Relaxed structures from a DFT study of Si substituting for Co at the Σ3 (112)[1-10] symmetric tilt grain boundary in fluorite CoSi2

They can include metastable forms and reference structures, such as a clean host or a free molecule. Learned potentials proposed many of the starting structures, and made any amorphous part.

A periodic cell (Co65Si133), relaxed in r2SCAN with the first 27 atoms held:
198
Lattice="11.276 0 0 0 9.2068 0 0 0 24.1439" pbc="T T T"
Si 0.94 2.665 0.966
Si 4.698 2.665 0.966
Si 8.457 2.665 0.966
Co 0.94 4.941 1.145
Co 4.698 4.941 1.145
Co 8.457 4.941 1.145
Si 0.94 7.253 1.174
Si 4.698 7.253 1.174
Si 8.457 7.253 1.174
Si 0.94 2.049 22.768
Si 4.698 2.049 22.768
Si 8.457 2.049 22.768
Si 0.94 6.707 22.861
Si 4.698 6.707 22.861
Si 8.457 6.707 22.861
Co 0.94 4.336 22.952
Co 4.698 4.336 22.952
Co 8.457 4.336 22.952
Si 2.819 5.311 23.992
Si 6.578 5.311 23.992
Si 10.336 5.311 23.992
Co 2.819 7.699 24.004
Co 6.578 7.699 24.004
Co 10.336 7.699 24.004
Si 2.819 0.884 24.141
Si 6.578 0.884 24.141
Si 10.336 0.884 24.141
Co 2.819 1.845 1.998
Co 6.577 1.846 1.998
Co 10.337 1.845 1.997
Si 2.818 8.718 2.092
Si 6.577 8.717 2.092
Si 10.336 8.716 2.092
Si 2.819 4.167 2.205
Si 6.577 4.167 2.204
Si 10.337 4.166 2.204
Si 0.939 1.117 3.184
Si 4.696 1.118 3.183
Si 8.456 1.116 3.178
Co 0.939 8.04 3.243
Co 4.697 8.04 3.243
Co 8.456 8.039 3.243
Si 0.94 5.702 3.267
Si 4.695 5.702 3.267
Si 8.456 5.701 3.268
Si 2.818 2.604 4.25
Si 6.575 2.602 4.249
Si 10.338 2.602 4.249
Co 2.818 4.918 4.345
Co 6.573 4.917 4.345
Co 10.339 4.917 4.345
Si 2.817 7.227 4.335
Si 6.575 7.227 4.334
Si 10.335 7.226 4.333
Co 8.456 1.847 5.339
Co 0.942 1.851 5.346
Co 4.695 1.851 5.346
Si 8.456 4.144 5.401
Si 0.94 4.15 5.422
Si 4.695 4.15 5.422
Si 8.455 8.749 5.415
Si 0.939 8.754 5.415
Si 4.697 8.754 5.414
Si 2.817 1.077 6.447
Si 6.575 1.073 6.43
Si 10.337 1.073 6.43
Si 2.816 5.675 6.51
Si 6.564 5.674 6.51
Si 10.345 5.674 6.51
Co 2.817 7.978 6.499
Co 6.573 7.975 6.501
Co 10.336 7.975 6.5
Si 0.941 2.592 7.535
Si 4.689 2.592 7.535
Si 8.453 2.602 7.521
Co 0.948 4.899 7.614
Co 4.685 4.899 7.613
Co 8.454 4.909 7.574
Si 0.94 7.2 7.578
Si 4.692 7.2 7.579
Si 8.454 7.209 7.584
Co 2.816 1.82 8.63
Co 6.573 1.819 8.602
Co 10.334 1.819 8.602
Si 2.815 8.725 8.643
Si 6.569 8.726 8.64
Si 10.337 8.726 8.64
Si 2.816 4.119 8.69
Si 6.581 4.122 8.654
Si 10.327 4.121 8.653
Si 0.931 1.036 9.693
Si 4.7 1.037 9.693
Si 8.453 1.057 9.65
Si 8.453 5.62 9.72
Si 0.928 5.592 9.773
Si 4.702 5.592 9.772
Co 0.931 7.945 9.784
Co 4.696 7.946 9.785
Co 8.452 7.989 9.804
Si 2.814 7.142 10.693
Si 6.576 7.132 10.689
Si 10.329 7.132 10.689
Si 2.814 2.453 10.771
Si 6.604 2.461 10.751
Si 10.301 2.462 10.75
Co 6.619 4.84 10.848
Co 10.284 4.839 10.847
Co 2.815 4.831 10.959
Si 0.846 3.897 11.829
Si 4.783 3.896 11.829
Co 8.453 1.52 11.94
Co 0.918 1.586 11.963
Co 4.708 1.585 11.964
Si 8.454 3.876 11.977
Si 0.918 8.438 12
Si 4.713 8.436 12.001
Si 8.453 8.36 12.038
Si 6.585 6.633 13.049
Si 10.319 6.634 13.05
Si 2.813 6.838 13.056
Si 2.813 1.967 13.232
Si 2.814 4.406 13.183
Co 6.557 4.358 13.242
Co 10.352 4.359 13.244
Si 6.594 2.041 13.251
Si 10.309 2.042 13.251
Co 8.452 7.425 14.08
Co 0.926 7.457 14.068
Co 4.702 7.456 14.068
Si 8.453 0.546 14.154
Si 0.918 0.568 14.167
Si 4.71 0.568 14.168
Si 8.454 5.097 14.285
Si 0.843 5.166 14.328
Si 4.788 5.164 14.326
Co 2.815 1.242 15.33
Co 6.58 1.226 15.324
Co 10.325 1.226 15.324
Si 6.583 8.147 15.274
Si 10.322 8.147 15.273
Si 2.815 8.164 15.289
Si 6.583 3.551 15.355
Si 10.324 3.552 15.355
Si 2.814 3.495 15.495
Si 8.454 6.635 16.33
Si 0.937 6.661 16.343
Si 4.693 6.66 16.342
Si 0.912 1.998 16.447
Si 4.719 1.997 16.447
Si 8.453 2.012 16.434
Co 0.949 4.331 16.414
Co 4.681 4.33 16.413
Co 8.454 4.322 16.43
Co 2.816 7.381 17.435
Co 6.575 7.373 17.433
Co 10.333 7.375 17.433
Si 2.817 0.478 17.495
Si 6.58 0.468 17.493
Si 10.33 0.469 17.495
Si 2.816 5.086 17.533
Si 6.573 5.069 17.506
Si 10.334 5.07 17.507
Si 0.935 8.14 18.533
Si 4.697 8.139 18.533
Si 8.454 8.132 18.528
Co 0.935 1.23 18.602
Co 4.699 1.228 18.602
Co 8.454 1.228 18.6
Si 0.939 3.534 18.579
Si 4.695 3.534 18.579
Si 8.455 3.529 18.585
Si 2.818 6.585 19.612
Si 6.578 6.579 19.605
Si 10.335 6.58 19.605
Si 2.817 1.984 19.692
Si 6.575 1.983 19.691
Si 10.333 1.984 19.691
Co 2.817 4.276 19.686
Co 6.573 4.273 19.677
Co 10.337 4.274 19.677
Si 0.94 0.445 20.731
Si 4.699 0.446 20.731
Si 8.457 0.444 20.73
Si 0.939 5.052 20.749
Si 4.696 5.051 20.749
Si 8.455 5.051 20.744
Co 0.938 7.343 20.693
Co 4.7 7.343 20.692
Co 8.457 7.343 20.692
Si 2.82 8.113 21.722
Si 6.579 8.112 21.724
Si 10.336 8.113 21.724
Si 2.819 3.579 21.837
Si 6.578 3.58 21.835
Si 10.337 3.58 21.834
Co 2.819 1.179 21.914
Co 6.579 1.182 21.912
Co 10.336 1.182 21.912

A periodic cell (Co65Si133), relaxed in r2SCAN with the first 27 atoms held:
198
Lattice="11.276 0 0 0 9.2068 0 0 0 24.1439" pbc="T T T"
Si 0.94 2.665 0.966
Si 4.698 2.665 0.966
Si 8.457 2.665 0.966
Co 0.94 4.941 1.145
Co 4.698 4.941 1.145
Co 8.457 4.941 1.145
Si 0.94 7.253 1.174
Si 4.698 7.253 1.174
Si 8.457 7.253 1.174
Si 0.94 2.049 22.768
Si 4.698 2.049 22.768
Si 8.457 2.049 22.768
Si 0.94 6.707 22.861
Si 4.698 6.707 22.861
Si 8.457 6.707 22.861
Co 0.94 4.336 22.952
Co 4.698 4.336 22.952
Co 8.457 4.336 22.952
Si 2.819 5.311 23.992
Si 6.578 5.311 23.992
Si 10.336 5.311 23.992
Co 2.819 7.699 24.004
Co 6.578 7.699 24.004
Co 10.336 7.699 24.004
Si 2.819 0.884 24.141
Si 6.578 0.884 24.141
Si 10.336 0.884 24.141
Co 2.819 1.834 1.994
Co 6.579 1.839 1.994
Co 10.336 1.838 1.995
Si 2.818 8.707 2.095
Si 6.577 8.708 2.095
Si 10.335 8.707 2.095
Si 2.819 4.151 2.198
Si 6.577 4.157 2.206
Si 10.337 4.156 2.206
Si 0.936 1.097 3.169
Si 4.699 1.097 3.169
Si 8.456 1.098 3.174
Co 0.937 8.021 3.246
Co 4.699 8.02 3.245
Co 8.455 8.022 3.246
Si 0.938 5.678 3.27
Si 4.698 5.678 3.27
Si 8.456 5.678 3.275
Si 2.819 2.571 4.249
Si 6.579 2.571 4.251
Si 10.333 2.571 4.252
Co 2.818 4.883 4.339
Si 2.817 7.191 4.324
Si 6.578 7.194 4.335
Si 10.332 7.194 4.335
Co 6.574 4.885 4.356
Co 10.338 4.885 4.356
Co 0.935 1.798 5.335
Co 4.702 1.798 5.334
Co 8.456 1.802 5.343
Si 0.941 4.099 5.417
Si 4.696 4.099 5.417
Si 8.456 4.1 5.417
Si 0.935 8.701 5.424
Si 4.7 8.701 5.424
Si 8.455 8.699 5.429
Si 2.818 1.012 6.41
Si 6.58 1.015 6.434
Si 10.33 1.015 6.435
Si 2.816 5.619 6.493
Si 6.569 5.61 6.528
Si 10.34 5.61 6.529
Co 2.817 7.911 6.502
Co 6.574 7.914 6.51
Co 10.334 7.914 6.51
Si 0.924 2.501 7.526
Si 4.707 2.499 7.525
Si 8.453 2.525 7.54
Co 0.959 4.818 7.621
Co 4.674 4.817 7.621
Co 8.454 4.833 7.607
Si 0.935 7.134 7.576
Si 4.697 7.134 7.576
Si 8.454 7.134 7.598
Co 2.816 1.705 8.591
Co 6.577 1.735 8.621
Co 10.331 1.736 8.62
Si 2.816 3.969 8.582
Si 2.815 8.631 8.644
Si 6.585 4.04 8.68
Si 10.323 4.041 8.679
Si 6.581 8.641 8.659
Si 10.323 8.641 8.66
Si 0.913 0.943 9.694
Si 4.719 0.942 9.694
Si 8.454 0.979 9.718
Si 0.852 5.555 9.735
Si 4.779 5.554 9.734
Si 8.453 5.518 9.784
Co 0.935 7.858 9.797
Co 4.692 7.856 9.796
Co 8.451 7.891 9.814
Si 2.816 2.191 10.737
Si 6.586 7.074 10.739
Si 10.317 7.075 10.739
Si 6.584 2.413 10.756
Si 10.32 2.414 10.756
Si 2.813 7.186 10.759
Co 6.556 4.764 10.879
Co 10.349 4.765 10.878
Si 2.814 4.769 10.978
Co 0.935 1.552 11.956
Co 4.695 1.55 11.956
Co 8.453 1.561 11.98
Si 8.453 3.902 11.986
Si 0.879 8.423 12.02
Si 4.752 8.422 12.02
Si 8.453 8.413 12.032
Si 0.811 3.815 12.148
Si 4.817 3.814 12.148
Si 6.574 6.714 13.131
Si 10.33 6.716 13.13
Si 2.815 2.138 13.232
Co 2.815 4.477 13.187
Si 2.813 6.765 13.167
Si 6.583 2.137 13.27
Si 10.323 2.139 13.27
Co 6.62 4.462 13.332
Co 10.287 4.464 13.332
Co 0.926 7.542 14.117
Co 4.702 7.54 14.117
Co 8.452 7.53 14.118
Si 0.93 0.644 14.168
Si 4.698 0.643 14.168
Si 8.453 0.631 14.178
Si 0.935 5.207 14.298
Si 4.696 5.205 14.299
Si 8.453 5.207 14.363
Co 2.815 1.326 15.312
Co 6.575 1.301 15.342
Co 10.331 1.302 15.342
Si 2.814 3.646 15.346
Si 2.816 8.245 15.295
Si 6.579 8.226 15.304
Si 10.327 8.227 15.304
Si 6.582 3.62 15.404
Si 10.324 3.622 15.404
Si 0.938 6.715 16.348
Si 4.691 6.715 16.349
Si 0.939 2.083 16.434
Si 4.693 2.082 16.433
Si 8.454 2.077 16.448
Co 0.947 4.399 16.429
Co 4.684 4.397 16.43
Si 8.453 6.713 16.367
Co 8.454 4.391 16.491
Co 2.815 7.442 17.446
Si 2.816 0.537 17.479
Si 6.573 0.525 17.499
Si 10.335 0.525 17.498
Si 2.817 5.138 17.517
Si 6.56 5.129 17.527
Si 10.349 5.13 17.527
Co 6.57 7.429 17.458
Co 10.338 7.431 17.458
Si 0.94 8.188 18.541
Si 4.692 8.187 18.541
Si 8.454 8.179 18.543
Co 0.939 1.281 18.597
Co 4.692 1.279 18.597
Co 8.454 1.268 18.606
Si 0.939 3.581 18.581
Si 4.694 3.58 18.582
Si 8.454 3.563 18.617
Si 2.817 6.622 19.609
Si 6.575 6.615 19.618
Si 10.337 6.616 19.618
Si 2.817 2.022 19.693
Si 6.572 2.016 19.694
Si 10.337 2.017 19.695
Co 2.817 4.313 19.682
Co 6.571 4.308 19.69
Co 10.338 4.309 19.69
Si 0.941 0.471 20.723
Si 4.697 0.471 20.723
Si 8.457 0.467 20.73
Co 0.941 7.371 20.699
Co 4.697 7.37 20.699
Co 8.457 7.367 20.7
Si 0.941 5.078 20.755
Si 4.693 5.077 20.755
Si 8.455 5.076 20.756
Si 2.82 8.133 21.732
Si 6.577 8.131 21.731
Si 10.338 8.131 21.731
Si 2.819 3.594 21.833
Si 6.577 3.592 21.838
Si 10.338 3.592 21.837
Co 2.819 1.199 21.907
Co 6.578 1.196 21.909
Co 10.337 1.196 21.909

A periodic cell (Co65Si133), relaxed in r2SCAN with the first 27 atoms held:
198
Lattice="11.276 0 0 0 9.2068 0 0 0 24.1439" pbc="T T T"
Si 0.94 2.665 0.966
Si 4.698 2.665 0.966
Si 8.457 2.665 0.966
Co 0.94 4.941 1.145
Co 4.698 4.941 1.145
Co 8.457 4.941 1.145
Si 0.94 7.253 1.174
Si 4.698 7.253 1.174
Si 8.457 7.253 1.174
Si 0.94 2.049 22.768
Si 4.698 2.049 22.768
Si 8.457 2.049 22.768
Si 0.94 6.707 22.861
Si 4.698 6.707 22.861
Si 8.457 6.707 22.861
Co 0.94 4.336 22.952
Co 4.698 4.336 22.952
Co 8.457 4.336 22.952
Si 2.819 5.311 23.992
Si 6.578 5.311 23.992
Si 10.336 5.311 23.992
Co 2.819 7.699 24.004
Co 6.578 7.699 24.004
Co 10.336 7.699 24.004
Si 2.819 0.884 24.141
Si 6.578 0.884 24.141
Si 10.336 0.884 24.141
Co 2.82 1.844 1.997
Co 6.578 1.845 1.998
Co 10.336 1.845 1.997
Si 2.819 8.716 2.093
Si 6.577 8.716 2.092
Si 10.335 8.716 2.093
Si 2.82 4.165 2.201
Si 6.577 4.164 2.202
Si 10.335 4.164 2.201
Si 0.939 1.114 3.176
Si 4.698 1.115 3.182
Si 8.456 1.115 3.182
Co 0.939 8.039 3.244
Co 4.698 8.039 3.242
Co 8.456 8.039 3.242
Si 0.94 5.7 3.267
Si 4.699 5.7 3.266
Si 8.456 5.7 3.266
Si 2.819 2.599 4.248
Si 10.336 2.6 4.248
Si 6.577 2.598 4.251
Co 2.821 4.913 4.34
Co 6.577 4.913 4.341
Co 10.334 4.914 4.34
Si 2.819 7.222 4.33
Si 6.576 7.222 4.332
Si 10.333 7.222 4.33
Co 0.939 1.839 5.34
Co 4.695 1.841 5.348
Co 8.46 1.842 5.348
Si 0.939 4.139 5.398
Si 4.699 4.139 5.408
Si 8.455 4.139 5.408
Si 0.939 8.743 5.42
Si 4.699 8.743 5.414
Si 8.455 8.744 5.414
Si 2.818 1.064 6.434
Si 6.577 1.066 6.434
Si 10.335 1.064 6.434
Si 2.82 5.664 6.504
Si 6.576 5.667 6.507
Si 10.332 5.665 6.504
Co 2.82 7.965 6.501
Co 6.576 7.971 6.501
Co 10.333 7.965 6.501
Si 0.936 2.586 7.516
Si 4.695 2.585 7.532
Si 8.454 2.586 7.532
Co 0.938 4.881 7.585
Co 4.701 4.889 7.59
Co 8.451 4.891 7.59
Si 0.938 7.181 7.571
Si 4.7 7.186 7.581
Si 8.451 7.186 7.581
Co 2.812 1.798 8.626
Co 6.575 1.805 8.612
Co 10.337 1.799 8.626
Si 2.822 4.115 8.644
Si 10.329 4.115 8.644
Si 2.827 8.692 8.645
Si 6.574 8.704 8.644
Si 10.322 8.692 8.645
Si 6.576 4.108 8.675
Si 0.936 0.979 9.582
Si 4.715 1.013 9.668
Si 8.435 1.013 9.668
Si 0.936 5.563 9.747
Si 4.707 5.569 9.754
Si 8.442 5.569 9.755
Co 0.936 7.912 9.779
Co 4.695 7.936 9.797
Co 8.451 7.936 9.797
Si 2.949 2.504 10.722
Si 10.2 2.503 10.723
Si 2.826 7.093 10.688
Si 6.574 7.115 10.696
Si 10.321 7.093 10.687
Si 6.574 2.462 10.773
Co 2.825 4.796 10.867
Co 6.573 4.83 10.889
Co 10.321 4.796 10.868
Si 0.936 1.525 11.955
Co 4.699 1.54 11.952
Co 8.45 1.54 11.952
Si 4.701 3.908 11.989
Si 8.446 3.908 11.989
Si 0.936 4.052 11.974
Si 0.936 8.193 12.017
Si 4.69 8.379 12.024
Si 8.462 8.379 12.024
Si 2.832 6.629 13.087
Si 6.573 6.628 13.061
Si 10.314 6.629 13.086
Si 6.574 2.049 13.259
Si 2.942 2.126 13.294
Si 10.207 2.126 13.294
Co 2.818 4.387 13.291
Co 6.574 4.366 13.269
Co 10.331 4.388 13.291
Co 0.935 7.441 14.093
Co 4.7 7.444 14.079
Co 8.446 7.443 14.08
Si 4.715 0.547 14.166
Si 8.432 0.546 14.166
Si 0.935 0.492 14.305
Si 0.937 5.114 14.335
Si 4.704 5.113 14.316
Si 8.444 5.113 14.316
Co 2.81 1.229 15.306
Co 6.574 1.224 15.335
Co 10.337 1.229 15.306
Si 2.834 8.137 15.289
Si 6.574 8.146 15.283
Si 10.314 8.137 15.288
Si 2.817 3.575 15.392
Si 6.574 3.555 15.369
Si 10.331 3.575 15.392
Si 4.699 6.645 16.343
Si 8.449 6.645 16.343
Si 0.936 2.025 16.448
Si 4.697 2.019 16.431
Si 8.451 2.019 16.431
Si 0.936 6.646 16.355
Co 0.937 4.33 16.458
Co 4.699 4.331 16.453
Co 8.451 4.33 16.453
Co 2.819 7.38 17.442
Co 6.575 7.38 17.441
Co 10.33 7.381 17.442
Si 2.817 0.476 17.489
Si 6.575 0.473 17.497
Si 10.334 0.477 17.489
Si 2.821 5.08 17.526
Si 6.575 5.078 17.522
Si 10.329 5.08 17.526
Si 0.937 8.14 18.532
Si 4.697 8.138 18.532
Si 8.453 8.139 18.532
Co 0.937 1.232 18.597
Co 4.691 1.231 18.592
Co 8.459 1.232 18.592
Si 0.938 3.533 18.607
Si 4.697 3.53 18.601
Si 8.455 3.531 18.601
Si 2.819 6.585 19.614
Si 6.577 6.584 19.612
Si 10.335 6.585 19.613
Si 2.815 1.986 19.691
Si 6.575 1.985 19.686
Si 10.335 1.986 19.691
Co 2.819 4.277 19.691
Co 6.576 4.276 19.689
Co 10.333 4.278 19.691
Si 0.94 0.448 20.73
Si 4.698 0.449 20.727
Si 8.458 0.449 20.727
Co 0.94 7.347 20.694
Co 4.699 7.349 20.695
Co 8.456 7.349 20.695
Si 0.938 5.056 20.751
Si 4.698 5.056 20.752
Si 8.454 5.057 20.752
Si 2.82 8.117 21.724
Si 6.578 8.117 21.726
Si 10.336 8.117 21.724
Si 2.82 3.58 21.842
Si 6.578 3.581 21.84
Si 10.336 3.581 21.842
Co 2.82 1.185 21.911
Co 6.578 1.186 21.908
Co 10.336 1.185 21.911

A periodic cell (Co65Si133), relaxed in r2SCAN with the first 27 atoms held:
198
Lattice="11.276 0 0 0 9.2068 0 0 0 24.1439" pbc="T T T"
Si 0.94 2.665 0.966
Si 4.698 2.665 0.966
Si 8.457 2.665 0.966
Co 0.94 4.941 1.145
Co 4.698 4.941 1.145
Co 8.457 4.941 1.145
Si 0.94 7.253 1.174
Si 4.698 7.253 1.174
Si 8.457 7.253 1.174
Si 0.94 2.049 22.768
Si 4.698 2.049 22.768
Si 8.457 2.049 22.768
Si 0.94 6.707 22.861
Si 4.698 6.707 22.861
Si 8.457 6.707 22.861
Co 0.94 4.336 22.952
Co 4.698 4.336 22.952
Co 8.457 4.336 22.952
Si 2.819 5.311 23.992
Si 6.578 5.311 23.992
Si 10.336 5.311 23.992
Co 2.819 7.699 24.004
Co 6.578 7.699 24.004
Co 10.336 7.699 24.004
Si 2.819 0.884 24.141
Si 6.578 0.884 24.141
Si 10.336 0.884 24.141
Co 2.818 1.857 2
Co 6.577 1.857 2
Co 10.337 1.858 2
Si 2.818 8.73 2.089
Si 6.576 8.729 2.087
Si 10.335 8.73 2.088
Si 2.819 4.185 2.205
Si 6.578 4.184 2.204
Si 10.337 4.185 2.206
Si 0.938 1.148 3.196
Si 4.695 1.147 3.191
Si 8.457 1.147 3.19
Co 0.938 8.069 3.244
Co 4.698 8.068 3.241
Co 8.454 8.068 3.241
Si 0.938 5.735 3.259
Si 4.697 5.734 3.26
Si 8.456 5.734 3.26
Si 6.576 2.648 4.245
Si 2.815 2.652 4.245
Si 10.338 2.652 4.245
Co 2.817 4.968 4.337
Co 6.576 4.964 4.336
Co 10.335 4.967 4.337
Si 2.819 7.277 4.341
Si 6.576 7.276 4.342
Si 10.332 7.277 4.341
Co 4.692 1.917 5.346
Co 8.461 1.917 5.345
Co 0.94 1.922 5.355
Si 0.938 4.222 5.419
Si 4.697 4.219 5.412
Si 8.457 4.219 5.412
Si 0.937 8.827 5.405
Si 4.7 8.821 5.401
Si 8.451 8.82 5.401
Si 6.576 1.151 6.422
Si 2.815 1.164 6.451
Si 10.337 1.164 6.45
Si 2.815 5.76 6.492
Si 6.574 5.758 6.49
Si 10.332 5.761 6.492
Co 2.823 8.066 6.504
Co 6.575 8.056 6.509
Co 10.328 8.066 6.504
Si 0.935 2.703 7.531
Si 4.682 2.71 7.513
Si 8.464 2.71 7.513
Co 0.936 5.01 7.593
Co 4.697 5.015 7.586
Co 8.451 5.016 7.587
Si 0.936 7.305 7.557
Si 4.694 7.308 7.6
Si 8.455 7.308 7.601
Co 2.807 1.946 8.633
Co 6.573 1.939 8.574
Co 10.339 1.947 8.633
Si 6.574 4.227 8.649
Si 2.819 8.849 8.631
Si 6.572 8.835 8.634
Si 10.325 8.85 8.631
Si 2.82 4.246 8.656
Si 10.328 4.246 8.656
Si 4.7 1.172 9.604
Si 8.446 1.173 9.604
Si 0.935 1.202 9.722
Si 0.934 5.739 9.728
Si 4.717 5.719 9.732
Si 8.427 5.72 9.733
Co 0.933 8.085 9.762
Co 4.699 8.111 9.837
Co 8.443 8.112 9.838
Si 6.571 7.209 10.698
Si 2.798 7.273 10.705
Si 10.344 7.274 10.705
Si 2.841 2.601 10.796
Si 6.572 2.552 10.751
Si 10.302 2.601 10.796
Co 6.571 4.913 10.87
Co 2.874 4.973 10.871
Co 10.269 4.973 10.872
Si 0.933 4.194 11.729
Si 0.937 8.843 11.803
Co 4.747 1.485 11.894
Co 8.396 1.485 11.895
Si 4.702 3.893 11.931
Si 8.441 3.893 11.932
Co 0.933 1.906 12.046
Si 4.696 8.336 12.071
Si 8.45 8.335 12.071
Si 2.938 6.412 12.953
Si 10.204 6.414 12.953
Si 6.571 6.528 13.019
Si 2.949 1.919 13.23
Si 10.193 1.92 13.231
Si 6.571 1.96 13.239
Co 2.721 4.173 13.191
Co 10.424 4.175 13.192
Co 6.571 4.27 13.217
Si 0.932 7.376 13.88
Si 0.933 0.653 14.12
Co 4.685 7.313 14.065
Co 8.457 7.313 14.065
Si 4.732 0.447 14.161
Si 8.412 0.447 14.161
Si 0.935 4.841 14.342
Si 4.671 4.976 14.275
Si 8.472 4.977 14.275
Co 2.812 1.091 15.291
Co 6.572 1.13 15.314
Co 10.33 1.092 15.292
Si 6.572 3.463 15.333
Si 6.572 8.036 15.262
Si 2.925 8.061 15.308
Si 10.219 8.061 15.308
Si 2.825 3.422 15.351
Si 10.32 3.422 15.351
Si 4.72 6.52 16.333
Si 8.427 6.52 16.333
Si 0.934 1.898 16.434
Si 4.695 1.909 16.425
Si 8.448 1.909 16.426
Co 0.935 4.202 16.448
Co 4.683 4.219 16.403
Co 8.462 4.22 16.403
Si 0.935 6.479 16.395
Co 2.8 7.271 17.394
Co 6.574 7.289 17.426
Co 10.347 7.271 17.394
Si 2.821 0.387 17.489
Si 6.576 0.389 17.488
Si 10.33 0.387 17.49
Si 2.825 4.963 17.519
Si 6.572 4.978 17.488
Si 10.32 4.964 17.518
Si 0.935 8.065 18.526
Si 4.687 8.057 18.509
Si 8.459 8.058 18.509
Co 0.937 1.152 18.587
Co 4.691 1.154 18.59
Co 8.458 1.156 18.591
Si 0.939 3.453 18.61
Si 4.699 3.459 18.58
Si 8.453 3.459 18.58
Si 2.819 6.522 19.6
Si 6.577 6.523 19.602
Si 10.335 6.522 19.6
Si 2.816 1.926 19.686
Si 6.574 1.925 19.679
Si 10.332 1.927 19.686
Co 2.822 4.215 19.685
Co 6.575 4.219 19.672
Co 10.331 4.215 19.685
Si 0.94 0.408 20.737
Si 4.7 0.41 20.734
Si 8.456 0.41 20.734
Si 0.938 5.012 20.742
Si 4.699 5.014 20.738
Si 8.452 5.014 20.738
Co 0.94 7.305 20.682
Co 4.695 7.307 20.679
Co 8.46 7.307 20.679
Si 2.818 8.086 21.714
Si 6.578 8.085 21.712
Si 10.338 8.086 21.714
Si 2.821 3.56 21.844
Si 6.578 3.56 21.837
Si 10.335 3.56 21.844
Co 2.819 1.159 21.915
Co 6.578 1.161 21.914
Co 10.337 1.159 21.915
